Relaxed crystal structures

Sc2CCl2 (P-3m1), relaxed in r2SCAN+D4:
{"group": "P-3m1", "cell": {"a": 3.428, "c": 8.928}, "sites": [["Sc", "2d", "1/3", "2/3", 0.1374], ["C", "1a", 0, 0, 0], ["Cl", "2d", "1/3", "2/3", 0.6766]]}

Cd2SeCl2 (P-3m1), relaxed in r2SCAN+D4:
{"group": "P-3m1", "cell": {"a": 3.929, "c": 9.066}, "sites": [["Cd", "2d", "1/3", "2/3", 0.1825], ["Se", "1a", 0, 0, 0], ["Cl", "2d", "1/3", "2/3", 0.663]]}

Cd2SeCl2 (I-4m2), relaxed in r2SCAN+D4:
{"group": "I-4m2", "cell": {"a": 4.278, "c": 15.156}, "sites": [["Cd", "4f", 0, 0.5, 0.1004], ["Se", "2a", 0, 0, 0], ["Cl", "4e", 0, 0, 0.3123]]}

Zn2SeCl2 (I-4m2), relaxed in r2SCAN+D4:
{"group": "I-4m2", "cell": {"a": 3.854, "c": 15.937}, "sites": [["Zn", "4f", 0, 0.5, 0.0908], ["Se", "2a", 0, 0, 0], ["Cl", "4e", 0, 0, 0.329]]}

Ge2SeCl2 (P-3m1), relaxed in r2SCAN+D4:
{"group": "P-3m1", "cell": {"a": 3.947, "c": 9.173}, "sites": [["Ge", "2d", "1/3", "2/3", 0.1815], ["Se", "1a", 0, 0, 0], ["Cl", "2d", "1/3", "2/3", 0.6595]]}

GeCl2 (P-3m1), relaxed in r2SCAN+D4:
{"group": "P-3m1", "cell": {"a": 3.886, "c": 5.942}, "sites": [["Ge", "1a", 0, 0, 0], ["Cl", "2d", "1/3", "2/3", 0.2491]]}

Zn2SeCl2 (I-4m2), relaxed in r2SCAN+D4:
{"group": "I-4m2", "cell": {"a": 3.852, "c": 47.493}, "sites": [["Zn", "4f", 0, 0.5, 0.0309], ["Zn", "4f", 0, 0.5, 0.9077], ["Zn", "4f", 0, 0.5, 0.1968], ["Se", "2a", 0, 0, 0], ["Se", "4e", 0, 0, 0.4383], ["Cl", "4e", 0, 0, 0.1192], ["Cl", "4e", 0, 0, 0.3295], ["Cl", "4e", 0, 0, 0.2232]]}

Hg2SeCl2 (I-4m2), relaxed in r2SCAN+rVV10:
{"group": "I-4m2", "cell": {"a": 4.407, "c": 14.195}, "sites": [["Hg", "4f", 0, 0.5, 0.1002], ["Se", "2a", 0, 0, 0], ["Cl", "4e", 0, 0, 0.3059]]}

Cd2SeCl2 (P3m1), relaxed in r2SCAN+D4:
{"group": "P3m1", "cell": {"a": 4.065, "c": 9.182}, "sites": [["Cl", "1c", "2/3", "1/3", 0], ["Cd", "1b", "1/3", "2/3", 0.161], ["Se", "1a", 0, 0, 0.3082], ["Cd", "1a", 0, 0, 0.5785], ["Cl", "1b", "1/3", "2/3", 0.7034]]}
